Relaxed structures from a DFT study of these cases:
- a 2-atom Re cluster on W(110)
- a single Re adatom on W(110)
- a 3-atom Re cluster on W(110)
- a 4-atom Re cluster on W(110)
- a 5-atom Re cluster on W(110)
- a 6-atom Re cluster on W(110)

They can include metastable forms and reference structures, such as a clean host or a free molecule. Learned potentials proposed many of the starting structures, and made any amorphous part.

A slab (Re4W96), relaxed in r2SCAN+rVV10 with the first 48 atoms held:
100
Lattice="10.9521 -7.7443 0 7.3014 10.3257 0 0 0 25.2" pbc="T T F"
W 7.301 -5.163 2
W 10.039 -5.163 2
W 3.651 -2.581 2
W 6.389 -2.581 2
W 9.127 -2.581 2
W 11.865 -2.581 2
W 0 0 2
W 2.738 0 2
W 5.476 0 2
W 8.214 0 2
W 10.952 0 2
W 13.69 0 2
W 1.825 2.581 2
W 4.563 2.581 2
W 7.301 2.581 2
W 10.039 2.581 2
W 12.778 2.581 2
W 15.516 2.581 2
W 3.651 5.163 2
W 6.389 5.163 2
W 9.127 5.163 2
W 11.865 5.163 2
W 5.476 7.744 2
W 8.214 7.744 2
W 9.127 -6.454 4.236
W 5.476 -3.872 4.236
W 8.214 -3.872 4.236
W 10.952 -3.872 4.236
W 1.825 -1.291 4.236
W 4.563 -1.291 4.236
W 7.301 -1.291 4.236
W 10.039 -1.291 4.236
W 12.778 -1.291 4.236
W 0.913 1.291 4.236
W 3.651 1.291 4.236
W 6.389 1.291 4.236
W 9.127 1.291 4.236
W 11.865 1.291 4.236
W 14.603 1.291 4.236
W 2.738 3.872 4.236
W 5.476 3.872 4.236
W 8.214 3.872 4.236
W 10.952 3.872 4.236
W 13.69 3.872 4.236
W 4.563 6.454 4.236
W 7.301 6.454 4.236
W 10.039 6.454 4.236
W 6.389 9.035 4.236
W 10.025 -5.183 6.445
W 11.879 -2.561 6.445
W 3.653 -2.578 6.482
W 6.393 -2.584 6.494
W 9.128 -2.582 6.489
W 14.611 -2.567 6.474
W 2.734 0.003 6.494
W 5.476 0 6.507
W 8.218 -0.003 6.494
W 10.963 0.013 6.473
W 13.705 0.021 6.457
W 1.824 2.582 6.489
W 4.559 2.584 6.494
W 7.299 2.578 6.482
W 10.034 2.587 6.478
W 12.765 2.59 6.477
W 15.501 2.561 6.457
W 18.242 2.568 6.474
W 14.594 5.148 6.474
W 6.396 5.16 6.477
W 9.127 5.163 6.477
W 11.857 5.166 6.477
W 5.488 7.736 6.477
W 8.219 7.738 6.478
W 10.952 -3.872 8.629
W 11.844 1.303 8.628
W 14.603 1.291 8.604
W 8.209 3.865 8.638
W 10.939 3.881 8.643
W 13.671 3.888 8.628
W 4.582 6.438 8.628
W 7.314 6.444 8.643
W 10.044 6.461 8.638
W 6.41 9.023 8.628
W 5.476 -3.861 8.654
W 8.176 -3.888 8.714
W 1.836 -1.287 8.654
W 4.573 -1.278 8.655
W 7.323 -1.306 8.736
W 12.796 -1.264 8.666
W 10.042 -1.25 8.714
W 0.91 1.25 8.714
W 3.629 1.306 8.736
W 6.38 1.278 8.655
W 9.116 1.287 8.654
W 16.41 3.846 8.666
W 2.776 3.888 8.714
W 5.476 3.861 8.654
Re 10.006 -5.21 10.627
Re 11.898 -2.534 10.627
Re 12.479 -4.952 10.662
Re 9.425 -2.792 10.662

A slab (Re4W96), relaxed in r2SCAN+rVV10 with the first 48 atoms held:
100
Lattice="10.9521 -7.7443 0 7.3014 10.3257 0 0 0 25.2" pbc="T T F"
W 7.301 -5.163 2
W 10.039 -5.163 2
W 3.651 -2.581 2
W 6.389 -2.581 2
W 9.127 -2.581 2
W 11.865 -2.581 2
W 0 0 2
W 2.738 0 2
W 5.476 0 2
W 8.214 0 2
W 10.952 0 2
W 13.69 0 2
W 1.825 2.581 2
W 4.563 2.581 2
W 7.301 2.581 2
W 10.039 2.581 2
W 12.778 2.581 2
W 15.516 2.581 2
W 3.651 5.163 2
W 6.389 5.163 2
W 9.127 5.163 2
W 11.865 5.163 2
W 5.476 7.744 2
W 8.214 7.744 2
W 9.127 -6.454 4.236
W 5.476 -3.872 4.236
W 8.214 -3.872 4.236
W 10.952 -3.872 4.236
W 1.825 -1.291 4.236
W 4.563 -1.291 4.236
W 7.301 -1.291 4.236
W 10.039 -1.291 4.236
W 12.778 -1.291 4.236
W 0.913 1.291 4.236
W 3.651 1.291 4.236
W 6.389 1.291 4.236
W 9.127 1.291 4.236
W 11.865 1.291 4.236
W 14.603 1.291 4.236
W 2.738 3.872 4.236
W 5.476 3.872 4.236
W 8.214 3.872 4.236
W 10.952 3.872 4.236
W 13.69 3.872 4.236
W 4.563 6.454 4.236
W 7.301 6.454 4.236
W 10.039 6.454 4.236
W 6.389 9.035 4.236
W 10.946 -7.737 6.483
W 10.032 -5.158 6.493
W 12.77 -5.163 6.501
W 6.367 -2.607 6.46
W 9.126 -2.582 6.491
W 11.873 -2.581 6.501
W 2.728 -0.022 6.466
W 5.472 -0.005 6.489
W 8.218 0.005 6.489
W 10.962 0.022 6.465
W 13.696 -0.008 6.483
W 16.427 0.007 6.477
W 4.564 2.582 6.491
W 7.323 2.607 6.46
W 10.052 2.593 6.463
W 12.787 2.578 6.48
W 15.516 2.575 6.477
W 14.6 5.144 6.458
W 3.658 5.158 6.493
W 6.392 5.182 6.458
W 9.13 5.171 6.48
W 11.862 5.155 6.48
W 8.205 7.747 6.48
W 10.939 7.733 6.463
W 9.123 -6.447 8.649
W 1.817 -1.28 8.622
W 11.874 1.28 8.622
W 14.605 1.284 8.64
W 17.339 1.297 8.64
W 10.955 3.85 8.628
W 8.241 3.893 8.617
W 13.708 3.866 8.625
W 4.567 6.447 8.649
W 12.751 6.432 8.617
W 7.284 6.459 8.625
W 10.036 6.476 8.628
W 11.843 -6.424 8.658
W 8.197 -3.872 8.693
W 4.559 -1.285 8.709
W 7.257 -1.343 8.71
W 10.086 -1.284 8.735
W 12.8 -1.32 8.658
W 3.604 1.283 8.735
W 6.433 1.343 8.709
W 9.13 1.285 8.709
W 5.493 3.872 8.694
W 10.955 -3.842 8.752
W 2.735 3.842 8.752
Re 9.064 -2.483 10.576
Re 8.11 -0.132 10.641
Re 5.581 0.132 10.641
Re 4.627 2.482 10.577

A slab (Re4W96), relaxed in r2SCAN+rVV10 with the first 48 atoms held:
100
Lattice="10.9521 -7.7443 0 7.3014 10.3257 0 0 0 25.2" pbc="T T F"
W 7.301 -5.163 2
W 10.039 -5.163 2
W 3.651 -2.581 2
W 6.389 -2.581 2
W 9.127 -2.581 2
W 11.865 -2.581 2
W 0 0 2
W 2.738 0 2
W 5.476 0 2
W 8.214 0 2
W 10.952 0 2
W 13.69 0 2
W 1.825 2.581 2
W 4.563 2.581 2
W 7.301 2.581 2
W 10.039 2.581 2
W 12.778 2.581 2
W 15.516 2.581 2
W 3.651 5.163 2
W 6.389 5.163 2
W 9.127 5.163 2
W 11.865 5.163 2
W 5.476 7.744 2
W 8.214 7.744 2
W 9.127 -6.454 4.236
W 5.476 -3.872 4.236
W 8.214 -3.872 4.236
W 10.952 -3.872 4.236
W 1.825 -1.291 4.236
W 4.563 -1.291 4.236
W 7.301 -1.291 4.236
W 10.039 -1.291 4.236
W 12.778 -1.291 4.236
W 0.913 1.291 4.236
W 3.651 1.291 4.236
W 6.389 1.291 4.236
W 9.127 1.291 4.236
W 11.865 1.291 4.236
W 14.603 1.291 4.236
W 2.738 3.872 4.236
W 5.476 3.872 4.236
W 8.214 3.872 4.236
W 10.952 3.872 4.236
W 13.69 3.872 4.236
W 4.563 6.454 4.236
W 7.301 6.454 4.236
W 10.039 6.454 4.236
W 6.389 9.035 4.236
W 12.784 -5.129 6.447
W 18.224 2.564 6.447
W 10.04 -5.164 6.505
W 3.647 -2.574 6.48
W 6.379 -2.575 6.489
W 9.145 -2.572 6.483
W 11.881 -2.563 6.473
W 2.738 0 6.482
W 5.468 0.001 6.48
W 8.206 0.001 6.479
W 10.949 0.007 6.484
W 13.684 0.004 6.487
W 4.572 2.582 6.482
W 7.305 2.577 6.478
W 10.038 2.583 6.477
W 12.77 2.582 6.484
W 15.503 2.56 6.473
W 14.601 5.142 6.483
W 3.664 5.174 6.465
W 6.399 5.156 6.476
W 9.132 5.161 6.478
W 11.861 5.17 6.479
W 5.47 7.728 6.465
W 8.216 7.736 6.482
W 4.53 -1.267 8.647
W 10.002 -1.273 8.647
W 12.758 -1.293 8.645
W 0.983 1.241 8.618
W 6.386 1.301 8.646
W 9.126 1.295 8.643
W 11.854 1.298 8.636
W 14.599 1.31 8.645
W 2.815 3.925 8.648
W 10.948 3.871 8.643
W 13.661 3.902 8.647
W 4.566 6.452 8.609
W 10.029 6.453 8.646
W 6.365 8.945 8.648
W 8.106 -3.796 8.675
W 7.275 -1.254 8.66
W 3.678 1.338 8.695
W 5.518 3.868 8.652
W 8.228 3.862 8.651
W 7.319 6.416 8.652
W 12.734 6.466 8.66
W 9.091 8.994 8.695
W 9.114 -6.419 8.818
W 10.915 -3.871 8.818
Re 10.69 -7.443 10.517
Re 12.406 -5.016 10.517
Re 9.515 -4.792 10.673
Re 10.993 -5.837 12.27

A slab (Re4W96), relaxed in RPBE with the first 48 atoms held:
100
Lattice="11.0765 -7.8323 0 7.3843 10.443 0 0 0 25.4863" pbc="T T F"
W 7.384 -5.222 2.023
W 10.153 -5.222 2.023
W 3.692 -2.61 2.023
W 6.462 -2.61 2.023
W 9.231 -2.61 2.023
W 12 -2.61 2.023
W 0 0 2.023
W 2.769 0 2.023
W 5.538 0 2.023
W 8.307 0 2.023
W 11.076 0 2.023
W 13.846 0 2.023
W 1.846 2.61 2.023
W 4.615 2.61 2.023
W 7.384 2.61 2.023
W 10.153 2.61 2.023
W 12.923 2.61 2.023
W 15.692 2.61 2.023
W 3.693 5.222 2.023
W 6.462 5.222 2.023
W 9.231 5.222 2.023
W 12 5.222 2.023
W 5.538 7.832 2.023
W 8.307 7.832 2.023
W 9.231 -6.527 4.284
W 5.538 -3.916 4.284
W 8.307 -3.916 4.284
W 11.076 -3.916 4.284
W 1.846 -1.306 4.284
W 4.615 -1.306 4.284
W 7.384 -1.306 4.284
W 10.153 -1.306 4.284
W 12.923 -1.306 4.284
W 0.923 1.306 4.284
W 3.692 1.306 4.284
W 6.462 1.306 4.284
W 9.231 1.306 4.284
W 12 1.306 4.284
W 14.769 1.306 4.284
W 2.769 3.916 4.284
W 5.538 3.916 4.284
W 8.307 3.916 4.284
W 11.076 3.916 4.284
W 13.846 3.916 4.284
W 4.615 6.527 4.284
W 7.384 6.527 4.284
W 10.153 6.527 4.284
W 6.462 9.138 4.284
W 10.139 -5.242 6.521
W 12.014 -2.59 6.521
W 14.777 -2.594 6.545
W 11.089 0.013 6.545
W 13.861 0.021 6.528
W 10.148 2.616 6.55
W 12.91 2.62 6.548
W 15.677 2.589 6.528
W 18.448 2.598 6.545
W 6.469 5.218 6.55
W 9.23 5.221 6.549
W 11.992 5.225 6.55
W 14.761 5.205 6.545
W 5.551 7.823 6.548
W 8.313 7.827 6.55
W 12.919 -5.219 6.568
W 3.695 -2.607 6.554
W 6.467 -2.614 6.569
W 9.234 -2.614 6.568
W 2.764 0.005 6.569
W 5.538 0 6.58
W 8.312 -0.005 6.569
W 4.609 2.614 6.569
W 7.381 2.607 6.554
W 5.536 -3.907 8.744
W 11.076 -3.916 8.737
W 1.855 -1.304 8.745
W 4.624 -1.293 8.744
W 6.452 1.293 8.744
W 9.221 1.304 8.744
W 11.98 1.318 8.716
W 14.769 1.306 8.694
W 5.54 3.907 8.745
W 8.303 3.91 8.73
W 11.064 3.925 8.732
W 13.827 3.93 8.716
W 4.634 6.513 8.716
W 7.397 6.518 8.732
W 10.158 6.533 8.73
W 6.481 9.125 8.716
W 8.263 -3.936 8.814
W 7.405 -1.32 8.828
W 10.158 -1.257 8.814
W 12.941 -1.28 8.764
W 0.919 1.257 8.814
W 3.672 1.32 8.828
W 2.814 3.936 8.814
W 16.597 3.891 8.764
Re 10.111 -5.281 10.759
Re 12.606 -4.998 10.774
Re 9.547 -2.834 10.774
Re 12.042 -2.551 10.759

A slab (Re4W96), relaxed in PBEsol with the first 48 atoms held:
100
Lattice="10.9275 -7.7269 0 7.285 10.3025 0 0 0 25.1433" pbc="T T F"
W 7.285 -5.151 1.995
W 10.017 -5.151 1.995
W 3.643 -2.575 1.995
W 6.375 -2.575 1.995
W 9.106 -2.575 1.995
W 11.838 -2.575 1.995
W 0 0 1.995
W 2.732 0 1.995
W 5.464 0 1.995
W 8.195 0 1.995
W 10.927 0 1.995
W 13.659 0 1.995
W 1.821 2.575 1.995
W 4.553 2.575 1.995
W 7.285 2.575 1.995
W 10.017 2.575 1.995
W 12.749 2.575 1.995
W 15.481 2.575 1.995
W 3.643 5.151 1.995
W 6.375 5.151 1.995
W 9.106 5.151 1.995
W 11.838 5.151 1.995
W 5.464 7.727 1.995
W 8.195 7.727 1.995
W 9.106 -6.439 4.227
W 5.464 -3.863 4.227
W 8.195 -3.863 4.227
W 10.927 -3.863 4.227
W 1.821 -1.288 4.227
W 4.553 -1.288 4.227
W 7.285 -1.288 4.227
W 10.017 -1.288 4.227
W 12.749 -1.288 4.227
W 0.911 1.288 4.227
W 3.643 1.288 4.227
W 6.375 1.288 4.227
W 9.106 1.288 4.227
W 11.838 1.288 4.227
W 14.57 1.288 4.227
W 2.732 3.863 4.227
W 5.464 3.863 4.227
W 8.195 3.863 4.227
W 10.927 3.863 4.227
W 13.659 3.863 4.227
W 4.553 6.439 4.227
W 7.285 6.44 4.227
W 10.017 6.44 4.227
W 6.375 9.015 4.227
W 10.002 -5.172 6.428
W 11.852 -2.555 6.428
W 13.674 0.021 6.439
W 15.466 2.555 6.439
W 12.746 -5.149 6.476
W 3.645 -2.571 6.463
W 6.379 -2.577 6.477
W 9.109 -2.578 6.476
W 14.578 -2.561 6.454
W 2.729 0.004 6.477
W 5.464 0 6.488
W 8.199 -0.004 6.477
W 10.938 0.013 6.454
W 4.548 2.577 6.477
W 7.282 2.572 6.463
W 10.011 2.581 6.459
W 12.736 2.585 6.458
W 18.202 2.563 6.454
W 6.381 5.147 6.459
W 14.562 5.137 6.454
W 9.106 5.151 6.457
W 11.831 5.156 6.459
W 5.476 7.718 6.458
W 8.202 7.722 6.459
W 5.459 -3.856 8.629
W 10.928 -3.863 8.608
W 1.83 -1.289 8.629
W 4.562 -1.275 8.627
W 12.77 -1.258 8.64
W 6.365 1.275 8.627
W 9.098 1.29 8.629
W 11.819 1.303 8.602
W 14.57 1.288 8.58
W 16.37 3.834 8.64
W 5.468 3.856 8.629
W 8.193 3.859 8.613
W 10.915 3.872 8.615
W 13.639 3.877 8.602
W 4.574 6.426 8.602
W 7.298 6.43 8.615
W 10.02 6.443 8.613
W 6.394 9 8.602
W 8.148 -3.888 8.69
W 7.305 -1.302 8.707
W 10.024 -1.234 8.69
W 0.903 1.234 8.69
W 3.623 1.302 8.707
W 2.78 3.888 8.689
Re 9.974 -5.212 10.607
Re 12.435 -4.93 10.617
Re 9.42 -2.797 10.617
Re 11.881 -2.515 10.607

A slab (Re4W96), relaxed in RPBE with the first 48 atoms held:
100
Lattice="11.0765 -7.8323 0 7.3843 10.443 0 0 0 25.4863" pbc="T T F"
W 7.384 -5.222 2.023
W 10.153 -5.222 2.023
W 3.692 -2.61 2.023
W 6.462 -2.61 2.023
W 9.231 -2.61 2.023
W 12 -2.61 2.023
W 0 0 2.023
W 2.769 0 2.023
W 5.538 0 2.023
W 8.307 0 2.023
W 11.076 0 2.023
W 13.846 0 2.023
W 1.846 2.61 2.023
W 4.615 2.61 2.023
W 7.384 2.61 2.023
W 10.153 2.61 2.023
W 12.923 2.61 2.023
W 15.692 2.61 2.023
W 3.693 5.222 2.023
W 6.462 5.222 2.023
W 9.231 5.222 2.023
W 12 5.222 2.023
W 5.538 7.832 2.023
W 8.307 7.832 2.023
W 9.231 -6.527 4.284
W 5.538 -3.916 4.284
W 8.307 -3.916 4.284
W 11.076 -3.916 4.284
W 1.846 -1.306 4.284
W 4.615 -1.306 4.284
W 7.384 -1.306 4.284
W 10.153 -1.306 4.284
W 12.923 -1.306 4.284
W 0.923 1.306 4.284
W 3.692 1.306 4.284
W 6.462 1.306 4.284
W 9.231 1.306 4.284
W 12 1.306 4.284
W 14.769 1.306 4.284
W 2.769 3.916 4.284
W 5.538 3.916 4.284
W 8.307 3.916 4.284
W 11.076 3.916 4.284
W 13.846 3.916 4.284
W 4.615 6.527 4.284
W 7.384 6.527 4.284
W 10.153 6.527 4.284
W 6.462 9.138 4.284
W 12.929 -5.186 6.519
W 12.017 -2.593 6.546
W 10.152 2.612 6.549
W 15.681 2.588 6.547
W 18.429 2.593 6.519
W 3.706 5.234 6.537
W 6.47 5.215 6.548
W 5.531 7.815 6.537
W 10.157 -5.224 6.582
W 3.688 -2.603 6.554
W 6.453 -2.605 6.563
W 9.252 -2.604 6.557
W 2.768 0.001 6.558
W 5.53 0.001 6.554
W 8.299 0 6.551
W 11.072 0.006 6.556
W 13.839 0.005 6.56
W 4.623 2.612 6.555
W 7.387 2.607 6.551
W 12.915 2.613 6.556
W 9.235 5.22 6.551
W 11.996 5.229 6.551
W 14.77 5.199 6.557
W 8.308 7.825 6.555
W 4.582 -1.282 8.738
W 7.359 -1.267 8.748
W 10.119 -1.285 8.736
W 12.904 -1.305 8.733
W 0.998 1.252 8.72
W 6.459 1.318 8.738
W 9.229 1.311 8.734
W 11.988 1.314 8.728
W 14.762 1.323 8.733
W 5.58 3.915 8.742
W 8.321 3.907 8.743
W 11.071 3.915 8.734
W 13.815 3.942 8.736
W 2.845 3.97 8.749
W 4.617 6.526 8.7
W 7.399 6.488 8.742
W 10.141 6.525 8.738
W 12.878 6.538 8.748
W 6.436 9.049 8.749
W 8.202 -3.842 8.774
W 3.725 1.355 8.786
W 9.194 9.09 8.786
W 9.219 -6.491 8.929
W 11.039 -3.918 8.929
Re 10.813 -7.525 10.641
Re 12.545 -5.076 10.641
Re 9.619 -4.844 10.802
Re 11.114 -5.901 12.418

A slab (Re4W96), relaxed in PBEsol with the first 48 atoms held:
100
Lattice="10.9275 -7.7269 0 7.285 10.3025 0 0 0 25.1433" pbc="T T F"
W 7.285 -5.151 1.995
W 10.017 -5.151 1.995
W 3.643 -2.575 1.995
W 6.375 -2.575 1.995
W 9.106 -2.575 1.995
W 11.838 -2.575 1.995
W 0 0 1.995
W 2.732 0 1.995
W 5.464 0 1.995
W 8.195 0 1.995
W 10.927 0 1.995
W 13.659 0 1.995
W 1.821 2.575 1.995
W 4.553 2.575 1.995
W 7.285 2.575 1.995
W 10.017 2.575 1.995
W 12.749 2.575 1.995
W 15.481 2.575 1.995
W 3.643 5.151 1.995
W 6.375 5.151 1.995
W 9.106 5.151 1.995
W 11.838 5.151 1.995
W 5.464 7.727 1.995
W 8.195 7.727 1.995
W 9.106 -6.439 4.227
W 5.464 -3.863 4.227
W 8.195 -3.863 4.227
W 10.927 -3.863 4.227
W 1.821 -1.288 4.227
W 4.553 -1.288 4.227
W 7.285 -1.288 4.227
W 10.017 -1.288 4.227
W 12.749 -1.288 4.227
W 0.911 1.288 4.227
W 3.643 1.288 4.227
W 6.375 1.288 4.227
W 9.106 1.288 4.227
W 11.838 1.288 4.227
W 14.57 1.288 4.227
W 2.732 3.863 4.227
W 5.464 3.863 4.227
W 8.195 3.863 4.227
W 10.927 3.863 4.227
W 13.659 3.863 4.227
W 4.553 6.439 4.227
W 7.285 6.44 4.227
W 10.017 6.44 4.227
W 6.375 9.015 4.227
W 12.756 -5.117 6.427
W 18.183 2.558 6.427
W 3.655 5.162 6.447
W 5.457 7.711 6.447
W 10.019 -5.153 6.486
W 3.639 -2.568 6.463
W 6.365 -2.569 6.472
W 9.125 -2.569 6.463
W 11.853 -2.56 6.456
W 2.733 -0.001 6.466
W 5.456 0.001 6.463
W 8.187 0 6.46
W 10.923 0.006 6.465
W 13.653 0.005 6.47
W 4.562 2.576 6.463
W 7.288 2.572 6.459
W 10.016 2.577 6.458
W 12.742 2.578 6.465
W 15.47 2.556 6.456
W 6.382 5.146 6.457
W 9.111 5.149 6.459
W 14.57 5.131 6.463
W 11.835 5.159 6.46
W 8.198 7.718 6.463
W 8.094 -3.791 8.645
W 4.519 -1.264 8.623
W 9.984 -1.268 8.618
W 12.73 -1.285 8.618
W 7.259 -1.249 8.631
W 0.984 1.236 8.584
W 6.372 1.299 8.621
W 9.106 1.294 8.615
W 11.828 1.295 8.613
W 14.561 1.305 8.618
W 2.807 3.92 8.627
W 5.506 3.861 8.625
W 8.207 3.855 8.624
W 10.922 3.862 8.615
W 13.63 3.888 8.618
W 4.554 6.438 8.587
W 7.301 6.4 8.625
W 10.005 6.438 8.621
W 12.703 6.45 8.631
W 6.346 8.925 8.627
W 3.675 1.339 8.669
W 9.068 8.967 8.669
W 9.095 -6.408 8.795
W 10.894 -3.863 8.794
Re 10.674 -7.434 10.487
Re 12.388 -5.01 10.487
Re 9.49 -4.779 10.647
Re 10.968 -5.824 12.231

A slab (Re5W96), relaxed in r2SCAN+rVV10 with the first 48 atoms held:
101
Lattice="10.9521 -7.7443 0 7.3014 10.3257 0 0 0 25.2" pbc="T T F"
W 7.301 -5.163 2
W 10.039 -5.163 2
W 3.651 -2.581 2
W 6.389 -2.581 2
W 9.127 -2.581 2
W 11.865 -2.581 2
W 0 0 2
W 2.738 0 2
W 5.476 0 2
W 8.214 0 2
W 10.952 0 2
W 13.69 0 2
W 1.825 2.581 2
W 4.563 2.581 2
W 7.301 2.581 2
W 10.039 2.581 2
W 12.778 2.581 2
W 15.516 2.581 2
W 3.651 5.163 2
W 6.389 5.163 2
W 9.127 5.163 2
W 11.865 5.163 2
W 5.476 7.744 2
W 8.214 7.744 2
W 9.127 -6.454 4.236
W 5.476 -3.872 4.236
W 8.214 -3.872 4.236
W 10.952 -3.872 4.236
W 1.825 -1.291 4.236
W 4.563 -1.291 4.236
W 7.301 -1.291 4.236
W 10.039 -1.291 4.236
W 12.778 -1.291 4.236
W 0.913 1.291 4.236
W 3.651 1.291 4.236
W 6.389 1.291 4.236
W 9.127 1.291 4.236
W 11.865 1.291 4.236
W 14.603 1.291 4.236
W 2.738 3.872 4.236
W 5.476 3.872 4.236
W 8.214 3.872 4.236
W 10.952 3.872 4.236
W 13.69 3.872 4.236
W 4.563 6.454 4.236
W 7.301 6.454 4.236
W 10.039 6.454 4.236
W 6.389 9.035 4.236
W 1.841 2.604 6.446
W 7.289 10.305 6.45
W 7.308 -5.165 6.494
W 10.042 -5.163 6.496
W 6.384 -2.586 6.517
W 9.122 -2.58 6.505
W 11.874 -2.568 6.478
W 14.613 -2.557 6.456
W 2.737 -0.005 6.481
W 5.478 0 6.497
W 8.204 0 6.499
W 10.942 0.004 6.48
W 13.678 0.009 6.48
W 16.412 -0.014 6.462
W 4.586 2.611 6.457
W 7.32 2.59 6.461
W 10.044 2.579 6.478
W 12.772 2.58 6.476
W 15.514 2.569 6.479
W 6.398 5.164 6.477
W 9.132 5.156 6.478
W 11.873 5.157 6.483
W 8.194 7.733 6.469
W 10.934 7.727 6.461
W 12.748 -1.28 8.633
W 15.508 -1.273 8.611
W 0.923 1.282 8.641
W 9.118 1.279 8.647
W 11.853 1.288 8.64
W 14.585 1.305 8.631
W 8.226 3.85 8.628
W 5.497 3.896 8.621
W 10.954 3.871 8.639
W 13.699 3.873 8.649
W 7.315 6.449 8.625
W 10.046 6.445 8.622
W 5.498 -3.884 8.658
W 8.239 -3.889 8.745
W 10.958 -3.835 8.726
W 13.713 -3.833 8.673
W 10.01 -1.301 8.663
W 6.378 1.295 8.714
W 17.323 1.269 8.694
W 3.693 1.362 8.679
W 16.392 3.853 8.726
W 9.12 8.991 8.695
W 4.543 -1.32 8.754
W 7.274 -1.311 8.766
Re 5.315 0.028 10.579
Re 2.633 0.225 10.619
Re 1.874 2.614 10.643
Re 7.332 10.297 10.64
Re 10.341 -5.371 10.676

A slab (Re5W96), relaxed in r2SCAN+rVV10 with the first 48 atoms held:
101
Lattice="10.9521 -7.7443 0 7.3014 10.3257 0 0 0 25.2" pbc="T T F"
W 7.301 -5.163 2
W 10.039 -5.163 2
W 3.651 -2.581 2
W 6.389 -2.581 2
W 9.127 -2.581 2
W 11.865 -2.581 2
W 0 0 2
W 2.738 0 2
W 5.476 0 2
W 8.214 0 2
W 10.952 0 2
W 13.69 0 2
W 1.825 2.581 2
W 4.563 2.581 2
W 7.301 2.581 2
W 10.039 2.581 2
W 12.778 2.581 2
W 15.516 2.581 2
W 3.651 5.163 2
W 6.389 5.163 2
W 9.127 5.163 2
W 11.865 5.163 2
W 5.476 7.744 2
W 8.214 7.744 2
W 9.127 -6.454 4.236
W 5.476 -3.872 4.236
W 8.214 -3.872 4.236
W 10.952 -3.872 4.236
W 1.825 -1.291 4.236
W 4.563 -1.291 4.236
W 7.301 -1.291 4.236
W 10.039 -1.291 4.236
W 12.778 -1.291 4.236
W 0.913 1.291 4.236
W 3.651 1.291 4.236
W 6.389 1.291 4.236
W 9.127 1.291 4.236
W 11.865 1.291 4.236
W 14.603 1.291 4.236
W 2.738 3.872 4.236
W 5.476 3.872 4.236
W 8.214 3.872 4.236
W 10.952 3.872 4.236
W 13.69 3.872 4.236
W 4.563 6.454 4.236
W 7.301 6.454 4.236
W 10.039 6.454 4.236
W 6.389 9.035 4.236
W 10.95 -7.74 6.493
W 10.029 -5.156 6.502
W 12.773 -5.163 6.493
W 3.655 -2.582 6.493
W 6.399 -2.589 6.502
W 9.139 -2.564 6.45
W 11.879 -2.573 6.465
W 2.738 0 6.504
W 5.478 -0.004 6.493
W 8.218 0.016 6.465
W 10.963 0.015 6.457
W 13.702 -0.008 6.476
W 4.559 2.576 6.481
W 7.295 2.587 6.476
W 10.028 2.59 6.476
W 12.767 2.567 6.457
W 15.512 2.565 6.466
W 14.59 5.145 6.45
W 3.658 5.159 6.476
W 6.389 5.163 6.473
W 9.119 5.167 6.476
W 11.851 5.154 6.465
W 5.482 7.739 6.476
W 8.218 7.75 6.481
W 12.804 -1.302 8.634
W 10.086 -1.225 8.627
W 9.107 1.312 8.634
W 11.865 1.291 8.611
W 14.622 1.27 8.634
W 13.643 3.806 8.627
W 5.472 3.867 8.634
W 8.201 3.882 8.644
W 10.926 3.883 8.634
W 4.577 6.444 8.644
W 7.305 6.459 8.634
W 11.817 -6.42 8.735
W 8.214 -3.872 8.704
W 11.022 -3.819 8.706
W 1.837 -1.274 8.65
W 4.611 -1.324 8.736
W 7.329 -1.207 8.706
W 3.639 1.274 8.65
W 6.374 1.299 8.654
W 16.401 3.789 8.706
W 2.751 3.861 8.654
W 12.708 6.4 8.705
W 10.026 6.465 8.654
W 6.404 9.026 8.654
Re 9.694 -4.918 10.699
Re 6.734 -2.825 10.699
Re 9.215 -2.456 10.665
Re 14.514 5.038 10.664
Re 8.214 -3.871 12.412
